Relaxed structures: Fm-3m CaSe(100) on R-3m Bi2Se3(0001)

5 cells of CaSe(100) on 6 of Bi2Se3(0001), with [011] along [1-210]; the film is strained by +3.0% and −0.9% in the plane and −0.2% along its normal. The learned potential PET-MAD placed the film on the substrate, for up to three pairs of terminations. DFT then relaxed up to 6 Å on each side of the interface, with the rest of the substrate held and the rest of the film rigid, and the same atoms of each slab alone.

The interface (36 Bi, 35 Ca and 89 Se atoms), relaxed in r2SCAN+rVV10:
160
Lattice="4.1476 0 0 0 21.5513 0 0 0 60.48" pbc="T T F"
Se 0.008 0.007 6.6
Se 2.082 3.599 6.6
Se 0.008 7.19 6.6
Se 2.082 10.782 6.6
Se 0.008 14.374 6.6
Se 2.082 17.966 6.6
Bi 2.08 1.204 8.139
Bi 0.006 4.795 8.139
Bi 2.08 8.387 8.139
Bi 0.006 11.979 8.139
Bi 2.08 15.571 8.139
Bi 0.006 19.163 8.139
Se 0.005 2.398 10.075
Se 2.079 5.99 10.075
Se 0.005 9.582 10.075
Se 2.079 13.174 10.075
Se 0.005 16.766 10.075
Se 2.079 20.358 10.075
Bi 0 0 11.995
Bi 2.074 3.592 11.995
Bi 0 7.184 11.995
Bi 2.074 10.776 11.995
Bi 0 14.368 11.995
Bi 2.074 17.959 11.995
Se 2.074 1.197 13.553
Se 0 4.789 13.553
Se 2.074 8.381 13.553
Se 0 11.973 13.553
Se 2.074 15.565 13.553
Se 0 19.157 13.553
Se 0 2.395 16.3
Se 2.074 5.987 16.3
Se 0 9.578 16.3
Se 2.074 13.17 16.3
Se 0 16.762 16.3
Se 2.074 20.354 16.3
Bi 0 0 17.859
Bi 2.074 3.592 17.859
Bi 0 7.184 17.859
Bi 2.074 10.776 17.859
Bi 0 14.368 17.859
Bi 2.074 17.959 17.859
Se 2.074 1.197 19.794
Se 0 4.789 19.794
Se 2.074 8.381 19.794
Se 0 11.973 19.794
Se 2.074 15.565 19.794
Se 0 19.157 19.794
Bi 0 2.395 21.73
Bi 2.074 5.987 21.73
Bi 0 9.578 21.73
Bi 2.074 13.17 21.73
Bi 0 16.762 21.73
Bi 2.074 20.354 21.73
Se 0 0 23.288
Se 2.074 3.592 23.288
Se 0 7.184 23.288
Se 2.074 10.776 23.288
Se 0 14.368 23.288
Se 2.074 17.959 23.288
Se 2.074 1.197 26.035
Se 0 4.789 26.035
Se 2.074 8.381 26.035
Se 0 11.973 26.035
Se 2.074 15.565 26.035
Se 0 19.157 26.035
Bi 0 2.395 27.594
Bi 2.074 5.987 27.594
Bi 0 9.578 27.594
Bi 2.074 13.17 27.594
Bi 0 16.762 27.594
Bi 2.074 20.354 27.594
Se 0.028 0.017 29.462
Se 2.043 3.606 29.525
Se 0.024 14.363 29.54
Se 2.049 17.96 29.464
Se 0.023 7.18 29.596
Se 2.044 10.77 29.603
Bi 2.064 1.153 31.411
Bi 2.057 15.621 31.448
Bi 0.007 19.169 31.375
Bi 0.02 4.729 31.478
Bi 2.041 8.361 31.525
Bi 0.019 12.012 31.505
Se 0.047 2.295 33.01
Se 2.029 13.275 33.049
Se 0.037 16.843 32.997
Se 2.031 20.326 32.957
Se 2.027 5.923 33.058
Se 0.03 9.611 33.07
Ca 0.953 1.101 36.219
Se 3.004 3.256 36.158
Ca 0.966 5.412 36.21
Se 3.046 7.551 36.151
Ca 0.964 9.689 36.212
Se 3.054 11.827 36.157
Ca 0.966 13.971 36.214
Se 3 16.133 36.168
Ca 0.957 18.296 36.228
Se 3.073 20.473 36.179
Se 0.96 1.08 39.118
Ca 3.03 3.241 39.103
Se 0.959 5.39 39.119
Ca 3.036 7.543 39.1
Se 0.964 9.691 39.123
Ca 3.037 11.839 39.103
Se 0.959 13.995 39.119
Ca 3.031 16.147 39.108
Se 0.961 18.31 39.12
Ca 3.037 20.473 39.111
Ca 0.961 1.073 42.057
Se 3.034 3.228 42.057
Ca 0.961 5.383 42.057
Se 3.034 7.538 42.057
Ca 0.961 9.694 42.057
Se 3.034 11.849 42.057
Ca 0.961 14.004 42.057
Se 3.034 16.159 42.057
Ca 0.961 18.314 42.057
Se 3.034 20.469 42.057
Se 0.961 1.073 45.013
Ca 3.034 3.228 45.013
Se 0.961 5.383 45.013
Ca 3.034 7.538 45.013
Se 0.961 9.694 45.013
Ca 3.034 11.849 45.013
Se 0.961 14.004 45.013
Ca 3.034 16.159 45.013
Se 0.961 18.314 45.013
Ca 3.034 20.469 45.013
Ca 0.961 1.073 47.968
Se 3.034 3.228 47.968
Ca 0.961 5.383 47.968
Se 3.034 7.538 47.968
Ca 0.961 9.694 47.968
Se 3.034 11.849 47.968
Ca 0.961 14.004 47.968
Se 3.034 16.159 47.968
Ca 0.961 18.314 47.968
Se 3.034 20.469 47.968
Se 0.959 1.072 50.894
Ca 3.035 3.228 50.937
Se 0.959 5.383 50.894
Ca 3.035 7.538 50.937
Se 0.959 9.693 50.894
Ca 3.035 11.849 50.937
Se 0.959 14.003 50.894
Ca 3.035 16.159 50.937
Se 0.959 18.313 50.894
Ca 3.035 20.469 50.937
Ca 0.962 1.072 53.779
Ca 0.962 5.382 53.779
Ca 0.962 9.692 53.779
Ca 0.962 14.002 53.779
Ca 0.962 18.313 53.779
Se 3.035 3.227 53.891
Se 3.035 7.537 53.891
Se 3.035 11.848 53.891
Se 3.035 16.158 53.891
Se 3.035 20.468 53.891

The strained slab of Fm-3m CaSe(100) alone (35 Ca and 35 Se atoms), relaxed in r2SCAN+rVV10:
70
Lattice="4.1476 0 0 0 21.5513 0 0 0 32" pbc="T T F"
Se 3.03 3.233 7.121
Se 3.03 7.543 7.122
Se 3.032 11.853 7.122
Se 3.028 16.162 7.122
Se 3.028 20.472 7.121
Ca 0.955 1.076 7.234
Ca 0.959 5.388 7.234
Ca 0.958 9.698 7.234
Ca 0.96 14.009 7.236
Ca 0.956 18.317 7.236
Se 0.955 1.077 10.117
Ca 3.032 3.233 10.073
Se 0.956 5.388 10.118
Ca 3.03 7.544 10.076
Se 0.955 9.698 10.117
Ca 3.031 11.853 10.076
Se 0.956 14.008 10.118
Ca 3.03 16.162 10.077
Se 0.955 18.318 10.119
Ca 3.03 20.473 10.075
Ca 0.958 1.079 13.046
Se 3.031 3.234 13.046
Ca 0.958 5.389 13.046
Se 3.031 7.544 13.046
Ca 0.958 9.699 13.046
Se 3.031 11.854 13.046
Ca 0.958 14.009 13.046
Se 3.031 16.165 13.046
Ca 0.958 18.32 13.046
Se 3.031 20.475 13.046
Se 0.958 1.079 16.001
Ca 3.031 3.234 16.001
Se 0.958 5.389 16.001
Ca 3.031 7.544 16.001
Se 0.958 9.699 16.001
Ca 3.031 11.854 16.001
Se 0.958 14.009 16.001
Ca 3.031 16.165 16.001
Se 0.958 18.32 16.001
Ca 3.031 20.475 16.001
Ca 0.958 1.079 18.956
Se 3.031 3.234 18.956
Ca 0.958 5.389 18.956
Se 3.031 7.544 18.956
Ca 0.958 9.699 18.956
Se 3.031 11.854 18.956
Ca 0.958 14.009 18.956
Se 3.031 16.165 18.956
Ca 0.958 18.32 18.956
Se 3.031 20.475 18.956
Se 0.956 1.078 21.883
Ca 3.033 3.234 21.926
Se 0.956 5.388 21.883
Ca 3.033 7.544 21.926
Se 0.956 9.698 21.883
Ca 3.033 11.854 21.926
Se 0.956 14.009 21.883
Ca 3.033 16.165 21.926
Se 0.956 18.319 21.883
Ca 3.033 20.475 21.926
Ca 0.959 1.077 24.768
Ca 0.959 5.388 24.768
Ca 0.959 9.698 24.768
Ca 0.959 14.008 24.768
Ca 0.959 18.318 24.768
Se 3.032 3.233 24.879
Se 3.032 7.543 24.879
Se 3.032 11.853 24.879
Se 3.032 16.163 24.879
Se 3.032 20.474 24.879
